Relaxed structures from a DFT study of the reaction Al (adatom) + Si (top layer) → Al (top layer) + Si (adatom) (incorporation of an adatom) on clean Si(001)-2×1

They can include metastable forms and reference structures, such as a clean host or a free molecule. Learned potentials proposed many of the starting structures, and made any amorphous part.

A slab (AlH32Si112, net moment 1 μB), relaxed in r2SCAN+rVV10 with the first 64 atoms held:
145
Lattice="15.3748 0 0 0 15.3748 0 0 0 25" pbc="T T F"
H 1.922 0.789 6
H 5.766 0.789 6
H 9.609 0.789 6
H 13.453 0.789 6
H 1.922 3.055 6
H 5.766 3.055 6
H 9.609 3.055 6
H 13.453 3.055 6
H 1.922 4.633 6
H 5.766 4.633 6
H 9.609 4.633 6
H 13.453 4.633 6
H 1.922 6.899 6
H 5.766 6.899 6
H 9.609 6.899 6
H 13.453 6.899 6
H 1.922 8.476 6
H 5.766 8.476 6
H 9.609 8.476 6
H 13.453 8.476 6
H 1.922 10.742 6
H 5.766 10.742 6
H 9.609 10.742 6
H 13.453 10.742 6
H 1.922 12.32 6
H 5.766 12.32 6
H 9.609 12.32 6
H 13.453 12.32 6
H 1.922 14.586 6
H 5.766 14.586 6
H 9.609 14.586 6
H 13.453 14.586 6
Si 1.922 1.922 6.968
Si 5.766 1.922 6.968
Si 9.609 1.922 6.968
Si 13.453 1.922 6.968
Si 1.922 5.766 6.968
Si 5.766 5.766 6.968
Si 9.609 5.766 6.968
Si 13.453 5.766 6.968
Si 1.922 9.609 6.968
Si 5.766 9.609 6.968
Si 9.609 9.609 6.968
Si 13.453 9.609 6.968
Si 1.922 13.453 6.968
Si 5.766 13.453 6.968
Si 9.609 13.453 6.968
Si 13.453 13.453 6.968
Si 0 1.922 8.327
Si 3.844 1.922 8.327
Si 7.687 1.922 8.327
Si 11.531 1.922 8.327
Si 0 5.766 8.327
Si 3.844 5.766 8.327
Si 7.687 5.766 8.327
Si 11.531 5.766 8.327
Si 0 9.609 8.327
Si 3.844 9.609 8.327
Si 7.687 9.609 8.327
Si 11.531 9.609 8.327
Si 0 13.453 8.327
Si 3.844 13.453 8.327
Si 7.687 13.453 8.327
Si 11.531 13.453 8.327
Si 15.357 0.003 9.682
Si 3.855 3.841 9.683
Si 11.544 3.85 9.694
Si 15.301 3.849 9.688
Si 7.638 3.851 9.697
Si 3.901 7.682 9.673
Si 7.669 7.68 9.68
Si 11.593 7.681 9.678
Si 15.361 7.681 9.679
Si 3.859 11.538 9.677
Si 7.636 11.534 9.682
Si 11.557 11.539 9.678
Si 15.32 11.536 9.673
Si 3.911 15.37 9.687
Si 7.669 15.37 9.691
Si 11.573 15.367 9.699
Si 1.952 0.003 10.939
Si 1.885 3.843 10.94
Si 1.952 7.686 10.937
Si 9.638 7.663 10.932
Si 1.895 11.533 10.937
Si 9.595 11.542 10.938
Si 9.592 3.866 10.983
Si 9.614 15.35 10.982
Si 13.48 0.016 11.136
Si 5.733 3.828 11.134
Si 5.782 7.671 11.122
Si 13.485 7.678 11.128
Si 5.737 11.543 11.12
Si 13.442 11.549 11.122
Si 13.413 3.866 11.161
Si 5.8 15.359 11.156
Si 9.662 9.601 12.192
Si 1.918 1.922 12.27
Si 9.603 1.92 12.273
Si 1.909 5.766 12.265
Si 9.6 5.796 12.338
Si 1.93 9.61 12.262
Si 9.619 13.415 12.332
Si 1.929 13.455 12.263
Si 5.739 5.747 12.536
Si 5.73 9.614 12.484
Si 13.496 9.612 12.489
Si 13.472 13.472 12.536
Si 5.762 1.91 12.553
Si 13.449 1.936 12.551
Si 13.425 5.793 12.59
Si 5.774 13.431 12.579
Si 7.801 9.571 13.6
Si 11.472 9.583 13.672
Si 3.734 1.812 13.807
Si 11.416 1.866 13.795
Si 0.102 2.032 13.807
Si 7.792 1.991 13.801
Si 7.755 5.622 13.787
Si 0.098 5.664 13.809
Si 3.724 5.869 13.797
Si 3.744 9.501 13.795
Si 0.114 9.718 13.789
Si 0.115 13.349 13.795
Si 3.736 13.56 13.806
Si 11.457 13.563 13.79
Si 11.407 5.928 13.919
Si 7.79 13.324 13.897
Si 0.992 0.003 14.538
Si 2.846 3.841 14.539
Si 0.995 7.691 14.532
Si 2.853 11.528 14.531
Si 10.503 3.882 14.559
Si 8.713 15.359 14.563
Si 8.256 7.648 14.821
Si 10.927 11.531 14.795
Si 8.574 11.335 14.996
Si 10.739 7.887 15.147
Si 10.93 0.022 15.209
Si 8.283 3.818 15.236
Si 3.215 0 15.268
Si 0.623 3.846 15.264
Si 3.221 7.688 15.256
Si 0.629 11.53 15.252
Al 8.932 9.24 16.485

A slab (AlH32Si112, net moment 1 μB), relaxed in r2SCAN+rVV10 with the first 64 atoms held:
145
Lattice="15.3748 0 0 0 15.3748 0 0 0 25" pbc="T T F"
H 1.922 0.789 6
H 5.766 0.789 6
H 9.609 0.789 6
H 13.453 0.789 6
H 1.922 3.055 6
H 5.766 3.055 6
H 9.609 3.055 6
H 13.453 3.055 6
H 1.922 4.633 6
H 5.766 4.633 6
H 9.609 4.633 6
H 13.453 4.633 6
H 1.922 6.899 6
H 5.766 6.899 6
H 9.609 6.899 6
H 13.453 6.899 6
H 1.922 8.476 6
H 5.766 8.476 6
H 9.609 8.476 6
H 13.453 8.476 6
H 1.922 10.742 6
H 5.766 10.742 6
H 9.609 10.742 6
H 13.453 10.742 6
H 1.922 12.32 6
H 5.766 12.32 6
H 9.609 12.32 6
H 13.453 12.32 6
H 1.922 14.586 6
H 5.766 14.586 6
H 9.609 14.586 6
H 13.453 14.586 6
Si 1.922 1.922 6.968
Si 5.766 1.922 6.968
Si 9.609 1.922 6.968
Si 13.453 1.922 6.968
Si 1.922 5.766 6.968
Si 5.766 5.766 6.968
Si 9.609 5.766 6.968
Si 13.453 5.766 6.968
Si 1.922 9.609 6.968
Si 5.766 9.609 6.968
Si 9.609 9.609 6.968
Si 13.453 9.609 6.968
Si 1.922 13.453 6.968
Si 5.766 13.453 6.968
Si 9.609 13.453 6.968
Si 13.453 13.453 6.968
Si 0 1.922 8.327
Si 3.844 1.922 8.327
Si 7.687 1.922 8.327
Si 11.531 1.922 8.327
Si 0 5.766 8.327
Si 3.844 5.766 8.327
Si 7.687 5.766 8.327
Si 11.531 5.766 8.327
Si 0 9.609 8.327
Si 3.844 9.609 8.327
Si 7.687 9.609 8.327
Si 11.531 9.609 8.327
Si 0 13.453 8.327
Si 3.844 13.453 8.327
Si 7.687 13.453 8.327
Si 11.531 13.453 8.327
Si 3.856 0.001 9.695
Si 7.612 0.003 9.688
Si 15.333 0.006 9.7
Si 3.866 3.846 9.683
Si 7.684 3.834 9.675
Si 11.567 3.842 9.679
Si 15.342 3.84 9.679
Si 3.874 7.687 9.674
Si 7.671 7.7 9.665
Si 11.554 7.687 9.686
Si 15.332 7.687 9.682
Si 3.89 11.531 9.68
Si 7.664 11.528 9.697
Si 11.571 11.531 9.681
Si 15.368 11.527 9.688
Si 11.551 15.373 9.689
Si 9.572 -0.002 10.935
Si 1.917 7.673 10.947
Si 1.912 0.022 10.991
Si 1.909 3.839 10.971
Si 9.628 3.858 10.975
Si 9.6 7.686 10.969
Si 1.953 11.513 10.975
Si 9.629 11.515 10.974
Si 13.434 0.002 11.144
Si 5.785 3.798 11.073
Si 13.454 3.813 11.11
Si 5.787 7.728 11.078
Si 13.442 7.677 11.125
Si 5.766 11.549 11.137
Si 13.471 11.548 11.107
Si 5.724 0.016 11.161
Si 1.897 1.947 12.335
Si 9.599 1.913 12.277
Si 1.851 5.776 12.303
Si 9.61 5.783 12.327
Si 1.999 9.565 12.301
Si 9.635 9.59 12.322
Si 1.939 13.447 12.291
Si 9.607 13.458 12.278
Si 5.818 5.754 12.352
Si 13.409 5.73 12.493
Si 5.734 9.626 12.53
Si 13.418 9.63 12.485
Si 13.454 13.447 12.541
Si 5.74 1.946 12.581
Si 13.462 1.915 12.554
Si 5.763 13.463 12.564
Si 3.834 5.765 13.556
Si 0.057 9.586 13.723
Si 7.778 1.78 13.816
Si 0.101 1.937 13.824
Si 11.431 2.019 13.796
Si 15.36 5.553 13.809
Si 7.684 5.711 13.79
Si 11.446 5.695 13.808
Si 7.727 9.677 13.791
Si 11.461 9.672 13.819
Si 3.741 13.363 13.826
Si 11.434 13.361 13.804
Si 0.105 13.524 13.802
Si 7.789 13.605 13.825
Si 3.723 2.09 13.893
Si 3.759 9.603 13.88
Si 10.543 0.005 14.547
Si 8.714 3.773 14.494
Si 0.868 7.56 14.489
Si 1.07 11.524 14.536
Si 8.739 11.618 14.508
Si 2.834 0.026 14.568
Al 8.697 7.683 14.728
Si 2.843 4.031 15.019
Si 3.172 7.557 15.002
Si 11.104 7.68 15.008
Si 0.614 0.019 15.146
Si 10.923 3.847 15.229
Si 10.949 11.53 15.239
Si 8.315 0.008 15.298
Si 0.474 3.783 15.268
Si 3.269 11.503 15.25
Si 4.299 5.651 15.898

A slab (AlH32Si112, net moment 1 μB), relaxed in r2SCAN+rVV10 with the first 64 atoms held:
145
Lattice="15.3748 0 0 0 15.3748 0 0 0 25" pbc="T T F"
H 1.922 0.789 6
H 5.766 0.789 6
H 9.609 0.789 6
H 13.453 0.789 6
H 1.922 3.055 6
H 5.766 3.055 6
H 9.609 3.055 6
H 13.453 3.055 6
H 1.922 4.633 6
H 5.766 4.633 6
H 9.609 4.633 6
H 13.453 4.633 6
H 1.922 6.899 6
H 5.766 6.899 6
H 9.609 6.899 6
H 13.453 6.899 6
H 1.922 8.476 6
H 5.766 8.476 6
H 9.609 8.476 6
H 13.453 8.476 6
H 1.922 10.742 6
H 5.766 10.742 6
H 9.609 10.742 6
H 13.453 10.742 6
H 1.922 12.32 6
H 5.766 12.32 6
H 9.609 12.32 6
H 13.453 12.32 6
H 1.922 14.586 6
H 5.766 14.586 6
H 9.609 14.586 6
H 13.453 14.586 6
Si 1.922 1.922 6.968
Si 5.766 1.922 6.968
Si 9.609 1.922 6.968
Si 13.453 1.922 6.968
Si 1.922 5.766 6.968
Si 5.766 5.766 6.968
Si 9.609 5.766 6.968
Si 13.453 5.766 6.968
Si 1.922 9.609 6.968
Si 5.766 9.609 6.968
Si 9.609 9.609 6.968
Si 13.453 9.609 6.968
Si 1.922 13.453 6.968
Si 5.766 13.453 6.968
Si 9.609 13.453 6.968
Si 13.453 13.453 6.968
Si 0 1.922 8.327
Si 3.844 1.922 8.327
Si 7.687 1.922 8.327
Si 11.531 1.922 8.327
Si 0 5.766 8.327
Si 3.844 5.766 8.327
Si 7.687 5.766 8.327
Si 11.531 5.766 8.327
Si 0 9.609 8.327
Si 3.844 9.609 8.327
Si 7.687 9.609 8.327
Si 11.531 9.609 8.327
Si 0 13.453 8.327
Si 3.844 13.453 8.327
Si 7.687 13.453 8.327
Si 11.531 13.453 8.327
Si 7.662 0.002 9.68
Si 11.598 -0.001 9.684
Si 3.844 3.848 9.691
Si 7.641 3.845 9.682
Si 11.56 3.848 9.696
Si 15.323 3.847 9.687
Si 3.899 7.689 9.685
Si 7.684 7.68 9.695
Si 11.56 7.672 9.675
Si 15.363 7.689 9.676
Si 3.869 11.535 9.684
Si 7.641 11.533 9.681
Si 11.534 11.543 9.67
Si 15.335 11.532 9.68
Si 3.878 15.365 9.692
Si 15.359 15.371 9.685
Si 9.634 15.367 10.93
Si 1.884 3.87 10.981
Si 9.592 3.866 10.958
Si 1.945 7.692 10.956
Si 9.638 7.679 10.996
Si 1.913 11.533 10.96
Si 9.589 11.516 10.958
Si 1.926 15.354 10.982
Si 5.741 3.834 11.114
Si 5.796 7.694 11.126
Si 13.458 7.663 11.078
Si 5.754 11.538 11.125
Si 13.42 11.563 11.082
Si 5.776 15.36 11.126
Si 13.492 15.364 11.142
Si 13.447 3.856 11.153
Si 9.626 1.926 12.247
Si 1.907 1.924 12.277
Si 1.867 5.804 12.321
Si 1.994 9.612 12.276
Si 9.607 9.616 12.317
Si 1.922 13.424 12.327
Si 9.616 13.458 12.267
Si 9.602 5.738 12.359
Si 13.375 9.616 12.386
Si 5.722 1.91 12.516
Si 13.479 1.915 12.536
Si 5.766 5.753 12.501
Si 5.847 9.621 12.519
Si 5.77 13.454 12.548
Si 13.488 5.791 12.557
Si 13.458 13.438 12.556
Si 0.02 9.601 13.544
Si 7.756 1.895 13.735
Si 3.836 9.617 13.747
Si 3.718 1.819 13.804
Si 11.451 1.81 13.767
Si 0.108 2.021 13.821
Si 7.718 5.748 13.826
Si 3.761 5.802 13.761
Si 11.507 5.972 13.849
Si 11.48 9.497 13.813
Si 7.807 9.717 13.84
Si 7.795 13.332 13.804
Si 3.747 13.528 13.806
Si 11.43 13.557 13.793
Si 0.105 5.798 13.894
Si 0.083 13.319 13.875
Si 2.814 3.834 14.545
Si 10.741 3.896 14.506
Si 10.558 11.517 14.521
Si 8.715 15.316 14.525
Si 1.008 15.361 14.57
Al 8.807 7.715 14.755
Si 8.449 3.809 14.85
Si 3.121 7.728 14.911
Si 3.185 11.534 14.885
Si 0.751 7.828 15.007
Si 0.826 11.352 15.024
Si 0.606 3.874 15.239
Si 3.229 15.365 15.227
Si 10.936 0.008 15.258
Si 8.338 11.545 15.255
Si 11.2 7.738 15.381
Si 14.851 9.619 15.899

A slab (AlH32Si112, net moment 1 μB), relaxed in r2SCAN+rVV10 with the first 64 atoms held:
145
Lattice="15.3748 0 0 0 15.3748 0 0 0 25" pbc="T T F"
H 1.922 0.789 6
H 5.766 0.789 6
H 9.609 0.789 6
H 13.453 0.789 6
H 1.922 3.055 6
H 5.766 3.055 6
H 9.609 3.055 6
H 13.453 3.055 6
H 1.922 4.633 6
H 5.766 4.633 6
H 9.609 4.633 6
H 13.453 4.633 6
H 1.922 6.899 6
H 5.766 6.899 6
H 9.609 6.899 6
H 13.453 6.899 6
H 1.922 8.476 6
H 5.766 8.476 6
H 9.609 8.476 6
H 13.453 8.476 6
H 1.922 10.742 6
H 5.766 10.742 6
H 9.609 10.742 6
H 13.453 10.742 6
H 1.922 12.32 6
H 5.766 12.32 6
H 9.609 12.32 6
H 13.453 12.32 6
H 1.922 14.586 6
H 5.766 14.586 6
H 9.609 14.586 6
H 13.453 14.586 6
Si 1.922 1.922 6.968
Si 5.766 1.922 6.968
Si 9.609 1.922 6.968
Si 13.453 1.922 6.968
Si 1.922 5.766 6.968
Si 5.766 5.766 6.968
Si 9.609 5.766 6.968
Si 13.453 5.766 6.968
Si 1.922 9.609 6.968
Si 5.766 9.609 6.968
Si 9.609 9.609 6.968
Si 13.453 9.609 6.968
Si 1.922 13.453 6.968
Si 5.766 13.453 6.968
Si 9.609 13.453 6.968
Si 13.453 13.453 6.968
Si 0 1.922 8.327
Si 3.844 1.922 8.327
Si 7.687 1.922 8.327
Si 11.531 1.922 8.327
Si 0 5.766 8.327
Si 3.844 5.766 8.327
Si 7.687 5.766 8.327
Si 11.531 5.766 8.327
Si 0 9.609 8.327
Si 3.844 9.609 8.327
Si 7.687 9.609 8.327
Si 11.531 9.609 8.327
Si 0 13.453 8.327
Si 3.844 13.453 8.327
Si 7.687 13.453 8.327
Si 11.531 13.453 8.327
Si 3.88 0.002 9.664
Si 7.647 0.003 9.682
Si 11.557 0 9.7
Si 15.362 0.009 9.666
Si 3.868 3.842 9.685
Si 7.665 3.839 9.711
Si 11.556 3.843 9.691
Si 15.31 3.839 9.685
Si 3.891 7.688 9.668
Si 7.678 7.692 9.698
Si 11.573 7.69 9.707
Si 15.343 7.69 9.687
Si 3.867 11.533 9.68
Si 7.648 11.528 9.692
Si 11.557 11.531 9.675
Si 15.343 11.521 9.654
Si 1.94 0 10.938
Si 1.895 3.843 10.937
Si 1.943 7.687 10.933
Si 1.902 11.529 10.937
Si 9.584 0.007 10.981
Si 9.627 3.84 11.006
Si 9.624 7.704 11.013
Si 9.608 11.521 10.962
Si 5.748 0.006 11.106
Si 13.487 0.02 11.096
Si 5.75 3.838 11.138
Si 5.772 7.69 11.11
Si 5.745 11.538 11.128
Si 13.467 11.494 11.074
Si 13.426 3.83 11.151
Si 13.471 7.694 11.155
Si 1.914 1.922 12.263
Si 1.918 5.767 12.26
Si 9.646 5.761 12.35
Si 1.923 9.606 12.261
Si 9.54 13.437 12.29
Si 1.905 13.451 12.262
Si 9.626 1.919 12.36
Si 9.684 9.648 12.356
Si 13.536 13.436 12.393
Si 5.735 1.907 12.533
Si 5.734 5.776 12.515
Si 13.457 5.759 12.545
Si 5.734 9.61 12.51
Si 5.71 13.471 12.514
Si 13.449 1.893 12.564
Si 13.453 9.631 12.555
Si 11.522 13.447 13.555
Si 3.72 1.801 13.802
Si 7.735 1.755 13.811
Si 0.104 2.025 13.798
Si 0.106 5.662 13.793
Si 7.719 5.828 13.806
Si 3.727 5.88 13.794
Si 3.732 9.497 13.796
Si 7.733 9.627 13.783
Si 0.109 9.718 13.79
Si 0.083 13.342 13.79
Si 3.711 13.568 13.794
Si 7.688 13.655 13.803
Si 11.453 1.76 13.886
Si 11.482 5.923 13.862
Si 11.485 9.57 13.914
Si 8.561 11.646 14.441
Si 2.855 3.842 14.525
Si 8.522 3.8 14.494
Si 0.987 7.691 14.534
Si 2.844 11.53 14.521
Si 0.968 15.366 14.531
Al 8.98 7.728 14.736
Si 10.813 3.847 14.766
Si 10.856 11.64 14.996
Si 10.606 15.184 15.021
Si 0.633 3.846 15.248
Si 0.618 11.532 15.248
Si 8.223 -0.002 15.313
Si 3.215 7.688 15.264
Si 3.192 15.368 15.269
Si 11.309 7.723 15.432
Si 12.011 13.515 15.907

A slab (AlH32Si112, net moment 1 μB), relaxed in r2SCAN+rVV10 with the first 64 atoms held:
145
Lattice="15.3748 0 0 0 15.3748 0 0 0 25" pbc="T T F"
H 1.922 0.789 6
H 5.766 0.789 6
H 9.609 0.789 6
H 13.453 0.789 6
H 1.922 3.055 6
H 5.766 3.055 6
H 9.609 3.055 6
H 13.453 3.055 6
H 1.922 4.633 6
H 5.766 4.633 6
H 9.609 4.633 6
H 13.453 4.633 6
H 1.922 6.899 6
H 5.766 6.899 6
H 9.609 6.899 6
H 13.453 6.899 6
H 1.922 8.476 6
H 5.766 8.476 6
H 9.609 8.476 6
H 13.453 8.476 6
H 1.922 10.742 6
H 5.766 10.742 6
H 9.609 10.742 6
H 13.453 10.742 6
H 1.922 12.32 6
H 5.766 12.32 6
H 9.609 12.32 6
H 13.453 12.32 6
H 1.922 14.586 6
H 5.766 14.586 6
H 9.609 14.586 6
H 13.453 14.586 6
Si 1.922 1.922 6.968
Si 5.766 1.922 6.968
Si 9.609 1.922 6.968
Si 13.453 1.922 6.968
Si 1.922 5.766 6.968
Si 5.766 5.766 6.968
Si 9.609 5.766 6.968
Si 13.453 5.766 6.968
Si 1.922 9.609 6.968
Si 5.766 9.609 6.968
Si 9.609 9.609 6.968
Si 13.453 9.609 6.968
Si 1.922 13.453 6.968
Si 5.766 13.453 6.968
Si 9.609 13.453 6.968
Si 13.453 13.453 6.968
Si 0 1.922 8.327
Si 3.844 1.922 8.327
Si 7.687 1.922 8.327
Si 11.531 1.922 8.327
Si 0 5.766 8.327
Si 3.844 5.766 8.327
Si 7.687 5.766 8.327
Si 11.531 5.766 8.327
Si 0 9.609 8.327
Si 3.844 9.609 8.327
Si 7.687 9.609 8.327
Si 11.531 9.609 8.327
Si 0 13.453 8.327
Si 3.844 13.453 8.327
Si 7.687 13.453 8.327
Si 11.531 13.453 8.327
Si 3.865 0 9.688
Si 11.547 -0.001 9.69
Si 3.9 3.838 9.671
Si 11.583 3.849 9.696
Si 15.35 3.844 9.69
Si 7.69 3.851 9.703
Si 3.865 7.684 9.681
Si 7.639 7.685 9.69
Si 11.544 7.686 9.685
Si 15.335 7.676 9.657
Si 3.889 11.539 9.668
Si 7.659 11.536 9.683
Si 11.571 11.53 9.685
Si 15.364 11.54 9.669
Si 7.642 15.369 9.7
Si 15.309 15.373 9.685
Si 1.95 3.838 10.936
Si 1.897 7.682 10.934
Si 1.945 11.531 10.939
Si 1.892 15.373 10.939
Si 9.651 3.893 11.005
Si 9.587 7.693 10.976
Si 9.615 11.546 10.961
Si 9.599 15.37 10.981
Si 5.782 3.824 11.119
Si 13.458 7.647 11.083
Si 5.742 7.68 11.133
Si 5.763 11.556 11.113
Si 13.485 11.552 11.098
Si 5.743 15.373 11.149
Si 13.421 15.37 11.149
Si 13.472 3.845 11.153
Si 1.924 1.919 12.267
Si 9.624 1.936 12.294
Si 1.923 5.76 12.26
Si 1.891 9.604 12.257
Si 9.504 9.631 12.28
Si 9.604 13.439 12.326
Si 1.917 13.452 12.267
Si 9.666 5.821 12.379
Si 13.511 9.593 12.403
Si 5.732 5.734 12.513
Si 5.681 9.634 12.486
Si 5.771 1.922 12.558
Si 13.453 1.917 12.558
Si 13.456 5.769 12.56
Si 13.452 13.44 12.557
Si 5.761 13.454 12.56
Si 11.48 9.567 13.546
Si 0.109 1.814 13.803
Si 7.798 1.796 13.823
Si 3.738 2.024 13.805
Si 11.438 2.025 13.832
Si 3.729 5.649 13.798
Si 7.716 5.695 13.802
Si 0.112 5.873 13.791
Si 0.068 9.499 13.785
Si 3.697 9.722 13.783
Si 7.645 9.699 13.762
Si 3.728 13.339 13.805
Si 7.791 13.544 13.82
Si 0.103 13.561 13.8
Si 11.486 5.799 13.916
Si 11.448 13.336 13.864
Si 0.991 3.845 14.536
Si 8.75 3.777 14.529
Si 2.838 7.684 14.518
Si 0.959 11.521 14.527
Si 2.847 15.37 14.537
Si 10.524 15.373 14.578
Al 8.629 7.729 14.691
Si 8.372 11.566 14.905
Si 10.739 11.368 15.026
Si 11.013 7.822 15.139
Si 0.611 7.692 15.246
Si 3.214 3.84 15.263
Si 10.953 3.873 15.261
Si 3.184 11.522 15.259
Si 0.623 15.373 15.263
Si 8.302 15.362 15.251
Si 12.245 9.746 15.848

A slab (AlH32Si112, net moment 1 μB), relaxed in r2SCAN+rVV10 with the first 64 atoms held:
145
Lattice="15.3748 0 0 0 15.3748 0 0 0 25" pbc="T T F"
H 1.922 0.789 6
H 5.766 0.789 6
H 9.609 0.789 6
H 13.453 0.789 6
H 1.922 3.055 6
H 5.766 3.055 6
H 9.609 3.055 6
H 13.453 3.055 6
H 1.922 4.633 6
H 5.766 4.633 6
H 9.609 4.633 6
H 13.453 4.633 6
H 1.922 6.899 6
H 5.766 6.899 6
H 9.609 6.899 6
H 13.453 6.899 6
H 1.922 8.476 6
H 5.766 8.476 6
H 9.609 8.476 6
H 13.453 8.476 6
H 1.922 10.742 6
H 5.766 10.742 6
H 9.609 10.742 6
H 13.453 10.742 6
H 1.922 12.32 6
H 5.766 12.32 6
H 9.609 12.32 6
H 13.453 12.32 6
H 1.922 14.586 6
H 5.766 14.586 6
H 9.609 14.586 6
H 13.453 14.586 6
Si 1.922 1.922 6.968
Si 5.766 1.922 6.968
Si 9.609 1.922 6.968
Si 13.453 1.922 6.968
Si 1.922 5.766 6.968
Si 5.766 5.766 6.968
Si 9.609 5.766 6.968
Si 13.453 5.766 6.968
Si 1.922 9.609 6.968
Si 5.766 9.609 6.968
Si 9.609 9.609 6.968
Si 13.453 9.609 6.968
Si 1.922 13.453 6.968
Si 5.766 13.453 6.968
Si 9.609 13.453 6.968
Si 13.453 13.453 6.968
Si 0 1.922 8.327
Si 3.844 1.922 8.327
Si 7.687 1.922 8.327
Si 11.531 1.922 8.327
Si 0 5.766 8.327
Si 3.844 5.766 8.327
Si 7.687 5.766 8.327
Si 11.531 5.766 8.327
Si 0 9.609 8.327
Si 3.844 9.609 8.327
Si 7.687 9.609 8.327
Si 11.531 9.609 8.327
Si 0 13.453 8.327
Si 3.844 13.453 8.327
Si 7.687 13.453 8.327
Si 11.531 13.453 8.327
Si 11.586 0.003 9.674
Si 3.857 3.844 9.684
Si 7.63 3.849 9.692
Si 11.55 3.844 9.686
Si 15.335 3.85 9.695
Si 3.888 7.691 9.683
Si 7.693 7.672 9.684
Si 11.572 7.68 9.689
Si 15.353 7.686 9.679
Si 3.859 11.533 9.679
Si 7.652 11.542 9.667
Si 11.543 11.536 9.681
Si 15.324 11.534 9.682
Si 3.888 15.367 9.684
Si 7.651 15.373 9.69
Si 15.371 15.367 9.692
Si 9.629 15.369 10.93
Si 1.914 3.863 10.982
Si 9.588 3.866 10.958
Si 1.931 7.688 10.958
Si 9.637 7.685 10.996
Si 1.9 11.529 10.957
Si 9.587 11.519 10.956
Si 1.955 15.346 10.983
Si 13.477 0.002 11.118
Si 5.727 3.849 11.14
Si 13.435 3.845 11.132
Si 5.802 7.673 11.094
Si 13.468 7.686 11.117
Si 13.425 11.54 11.116
Si 5.764 11.563 11.085
Si 5.762 15.349 11.147
Si 9.623 1.927 12.248
Si 1.929 1.917 12.277
Si 1.917 5.796 12.323
Si 1.844 9.608 12.274
Si 9.558 9.622 12.318
Si 1.972 13.415 12.326
Si 9.606 13.459 12.266
Si 9.597 5.74 12.353
Si 5.85 9.627 12.408
Si 5.716 1.909 12.525
Si 13.474 1.913 12.527
Si 5.732 5.778 12.539
Si 13.462 5.768 12.528
Si 13.378 9.619 12.497
Si 13.421 13.462 12.52
Si 5.741 13.432 12.577
Si 3.816 9.627 13.542
Si 7.752 1.893 13.736
Si 0.001 9.602 13.745
Si 3.723 1.815 13.826
Si 11.45 1.805 13.767
Si 0.113 2.017 13.8
Si 0.095 5.698 13.799
Si 7.712 5.747 13.819
Si 11.496 5.967 13.849
Si 11.414 9.488 13.823
Si 7.738 9.714 13.834
Si 7.781 13.331 13.8
Si 0.067 13.423 13.764
Si 11.414 13.552 13.798
Si 3.747 5.905 13.871
Si 3.735 13.424 13.903
Si 10.735 3.889 14.505
Si 10.511 11.517 14.521
Si 8.706 15.312 14.526
Si 1.023 0.01 14.551
Si 2.832 3.858 14.561
Si 8.442 3.809 14.849
Al 8.76 7.726 14.759
Si 0.643 7.688 14.893
Si 0.711 11.495 14.909
Si 3.005 7.874 15.02
Si 3.081 11.393 15.013
Si 0.611 3.853 15.211
Si 8.288 11.54 15.247
Si 10.928 0.005 15.259
Si 3.23 15.343 15.253
Si 11.151 7.727 15.391
Si 4.352 9.601 15.9
